Relaxed structures: Fd-3m MgSc2S4(100) on Pnna GeAsSe(001)

2 cells of MgSc2S4(100) on 2 of GeAsSe(001), with [010] along [100]; the film is strained by −4.2% and −4.2% in the plane and +4.4% along its normal. The learned potential PET-MAD placed the film on the substrate, for up to three pairs of terminations. DFT then relaxed up to 6 Å on each side of the interface, with the rest of the substrate held and the rest of the film rigid, and the same atoms of each slab alone.

The interface (32 As, 32 Ge, 14 Mg, 56 S, 28 Sc and 32 Se atoms), relaxed in r2SCAN+rVV10:
194
Lattice="10.1823 0 0 0 10.1889 0 0 0 57.6" pbc="T T F"
Se 4.739 1.583 7.035
Se 9.83 1.583 7.035
Se 2.9 8.609 7.032
Se 7.992 8.609 7.032
As 2.148 4.232 7.31
As 7.239 4.232 7.31
As 0.402 5.965 7.309
As 5.493 5.965 7.309
Ge 3.823 0 8.517
Ge 8.914 0 8.517
Ge 1.03 2.556 8.709
Ge 6.122 2.556 8.709
Ge 1.521 7.64 8.71
Ge 6.612 7.64 8.71
Ge 3.821 5.096 8.913
Ge 8.912 5.096 8.913
As 2.145 0.879 10.109
As 7.237 0.879 10.109
As 0.406 9.315 10.114
As 5.497 9.315 10.114
Se 4.718 3.491 10.388
Se 9.809 3.491 10.388
Se 2.925 6.698 10.388
Se 8.016 6.698 10.388
Se 2.181 3.502 13.011
Se 7.272 3.502 13.011
Se 0.365 6.687 13.011
Se 5.456 6.687 13.011
As 4.691 0.873 13.246
As 9.783 0.873 13.246
As 2.945 9.316 13.246
As 8.037 9.316 13.246
Ge 1.273 5.094 14.497
Ge 6.364 5.094 14.497
Ge 3.595 2.547 14.673
Ge 8.687 2.547 14.673
Ge 4.041 7.642 14.673
Ge 9.133 7.642 14.673
Ge 1.273 0 14.848
Ge 6.364 0 14.848
As 4.691 4.222 16.099
As 9.783 4.222 16.099
As 2.945 5.967 16.099
As 8.037 5.967 16.099
Se 2.181 1.592 16.334
Se 7.272 1.592 16.334
Se 0.365 8.597 16.334
Se 5.456 8.597 16.334
Se 4.726 1.592 18.933
Se 9.818 1.592 18.933
Se 2.91 8.597 18.933
Se 8.002 8.597 18.933
As 2.146 4.222 19.168
As 7.237 4.222 19.168
As 0.4 5.967 19.168
As 5.491 5.967 19.168
Ge 3.818 0 20.419
Ge 8.909 0 20.419
Ge 1.05 2.547 20.594
Ge 6.141 2.547 20.594
Ge 1.496 7.642 20.594
Ge 6.587 7.642 20.594
Ge 3.818 5.094 20.77
Ge 8.909 5.094 20.77
As 2.146 0.873 22.021
As 7.237 0.873 22.021
As 0.4 9.316 22.021
As 5.491 9.316 22.021
Se 4.726 3.502 22.256
Se 9.818 3.502 22.256
Se 2.91 6.687 22.256
Se 8.002 6.687 22.256
Se 7.279 3.442 24.852
Se 2.187 3.458 24.903
Se 0.365 6.617 24.856
Se 5.469 6.676 24.872
As 9.728 0.796 25.106
As 2.988 9.268 25.093
As 7.983 9.252 25.147
As 4.716 0.835 25.218
Ge 6.333 5.027 26.327
Ge 1.263 5.056 26.384
Ge 8.673 2.509 26.537
Ge 4.022 7.571 26.536
Ge 9.122 7.563 26.516
Ge 3.602 2.544 26.572
Ge 1.241 10.047 26.633
Ge 6.385 10.125 26.822
As 8 5.92 27.93
As 4.703 4.187 28.004
As 9.748 4.193 27.97
As 2.939 5.924 27.995
Se 1.952 1.59 28.089
Se 7.304 1.569 28.246
Se 0.401 8.482 28.157
Se 5.375 8.54 28.255
S 2.723 3.591 30.486
S 8.099 8.908 30.532
S 2.76 9.183 30.832
Sc 2.211 1.336 30.878
S 6.276 5.114 31.079
Sc 6.493 7.525 31.451
Mg 3.966 4.899 31.981
Mg 8.34 9.733 32.693
S 10.044 4.142 33.079
Sc 2.736 9.013 33.237
S 5.372 9.133 33.203
Sc 7.506 4.299 33.251
S 2.679 1.395 33.367
S 7.818 6.812 33.533
S 7.669 1.664 33.602
S 2.693 6.465 33.577
Sc 0.159 6.496 33.708
S 0.233 9.062 33.703
Sc 5.182 1.418 33.835
S 5.062 3.877 33.886
Mg 1.256 2.939 34.709
Mg 6.374 7.977 35.083
S 7.741 4.08 36.017
S 2.769 9.059 36.02
S 0.196 6.598 36.182
S 5.343 1.45 36.265
Sc 7.889 1.575 36.266
Sc 2.723 6.538 36.262
Sc 0.251 9.162 36.287
S 0.2 1.504 36.444
Sc 5.232 3.997 36.374
S 2.666 4.004 36.466
S 5.215 6.513 36.52
S 7.877 9.213 36.459
Mg 3.929 0.188 37.688
Mg 9.02 5.283 37.688
S 7.772 1.437 38.901
S 5.168 4.027 38.91
S 2.681 6.531 38.901
S 0.077 9.121 38.91
Sc 0.105 1.46 39.072
Sc 2.651 4.006 39.078
Sc 5.196 6.555 39.072
Sc 7.742 9.1 39.078
S 2.621 1.48 39.241
S 0.137 3.985 39.245
S 7.712 6.574 39.241
S 5.228 9.079 39.245
Mg 6.477 2.734 40.462
Mg 1.386 7.828 40.462
S 0.131 1.488 41.678
S 2.637 3.974 41.683
S 5.222 6.582 41.678
S 7.728 9.068 41.683
Sc 2.658 1.458 41.844
Sc 7.749 6.552 41.844
Sc 0.11 4.004 41.853
Sc 5.201 9.099 41.853
S 5.183 1.425 42.016
S 7.768 4.037 42.02
S 0.092 6.52 42.016
S 2.677 9.131 42.02
Mg 9.02 0.188 43.237
Mg 3.929 5.283 43.237
S 2.67 1.518 44.425
S 0.054 4.083 44.433
S 7.761 6.612 44.425
S 5.145 9.177 44.433
Sc 5.206 1.545 44.572
Sc 0.115 6.639 44.572
S 7.773 1.613 44.696
Sc 7.702 4.137 44.682
S 2.681 6.707 44.696
Sc 2.611 9.232 44.682
S 5.199 4.054 44.912
S 0.108 9.149 44.912
Mg 1.13 2.559 45.951
Mg 6.221 7.653 45.951
S 5.334 1.349 47.065
Sc 7.83 1.519 47.15
S 0.243 6.443 47.065
Sc 2.739 6.614 47.15
S 2.547 4.093 47.219
S 7.638 9.188 47.219
S 7.666 3.99 47.44
S 2.575 9.085 47.44
Sc 5.007 3.74 47.71
Sc 10.099 8.834 47.71
S 0.103 1.328 47.861
S 5.195 6.422 47.861
Mg 4.213 0.282 48.978
Mg 9.304 5.377 48.978
Sc 1.682 2.929 49.258
Sc 6.773 8.023 49.258
S 4.038 2.63 49.821
S 9.129 7.725 49.821
S 0.328 4.205 50.591
S 5.42 9.3 50.591

The strained slab of Fd-3m MgSc2S4(100) alone (14 Mg, 56 S and 28 Sc atoms), relaxed in r2SCAN+rVV10:
98
Lattice="10.1823 0 0 0 10.1889 0 0 0 33.6" pbc="T T F"
S 2.92 3.722 6.681
S 8.013 8.815 6.682
S 1.313 0.043 7.43
S 6.405 5.137 7.43
Sc 1.597 2.402 7.995
Sc 6.688 7.496 7.995
Mg 4.065 4.979 8.275
Mg 9.156 10.074 8.275
S 0.001 4.007 9.385
S 5.093 9.101 9.385
Sc 7.5 4.191 9.545
Sc 2.409 9.286 9.545
S 7.751 1.528 9.806
S 2.66 6.623 9.806
Sc 5.268 1.373 10.075
S 2.743 1.558 10.057
Sc 0.177 6.468 10.074
S 7.834 6.652 10.057
S 5.107 3.866 10.199
S 0.015 8.96 10.199
Mg 1.203 2.998 11.309
Mg 6.294 8.092 11.309
S 7.823 3.986 12.337
S 2.732 9.081 12.337
S 5.372 1.405 12.537
S 0.281 6.499 12.537
Sc 7.899 1.478 12.553
Sc 2.807 6.573 12.553
Sc 5.313 3.976 12.692
Sc 0.222 9.071 12.692
S 0.194 1.422 12.826
S 2.754 4.04 12.829
S 5.285 6.517 12.826
S 7.845 9.134 12.829
Mg 3.944 0.171 14.022
Mg 9.035 5.265 14.022
S 7.787 1.42 15.236
S 5.183 4.01 15.244
S 2.696 6.514 15.236
S 0.092 9.104 15.244
Sc 0.12 1.443 15.406
Sc 2.666 3.989 15.412
Sc 5.211 6.538 15.406
Sc 7.757 9.083 15.412
S 2.636 1.462 15.575
S 0.152 3.967 15.579
S 7.727 6.557 15.575
S 5.243 9.062 15.579
Mg 6.492 2.716 16.796
Mg 1.401 7.811 16.796
S 0.145 1.471 18.012
S 2.652 3.956 18.017
S 5.237 6.565 18.012
S 7.743 9.051 18.017
Sc 2.673 1.44 18.178
Sc 0.125 3.987 18.187
Sc 7.764 6.535 18.178
Sc 5.216 9.081 18.187
S 5.198 1.408 18.35
S 0.107 6.502 18.35
S 7.783 4.019 18.354
S 2.692 9.114 18.354
Mg 9.035 0.171 19.572
Mg 3.944 5.265 19.572
S 2.684 1.501 20.759
S 0.069 4.065 20.767
S 7.776 6.595 20.759
S 5.16 9.159 20.767
Sc 5.221 1.527 20.906
Sc 0.13 6.622 20.906
S 7.788 1.596 21.03
Sc 7.717 4.12 21.016
S 2.696 6.69 21.03
Sc 2.626 9.214 21.016
S 5.214 4.037 21.246
S 0.123 9.132 21.246
Mg 1.145 2.542 22.285
Mg 6.236 7.636 22.285
S 5.349 1.331 23.4
S 0.258 6.426 23.4
Sc 7.845 1.502 23.484
Sc 2.754 6.596 23.484
S 2.562 4.076 23.553
S 7.653 9.17 23.553
S 7.681 3.973 23.774
S 2.59 9.067 23.774
Sc 5.022 3.723 24.044
Sc 10.114 8.817 24.044
S 0.118 1.31 24.195
S 5.209 6.405 24.195
Mg 4.228 0.265 25.312
Mg 9.319 5.359 25.312
Sc 1.697 2.911 25.592
Sc 6.788 8.006 25.592
S 4.053 2.613 26.155
S 9.144 7.708 26.155
S 0.343 4.188 26.925
S 5.434 9.282 26.925
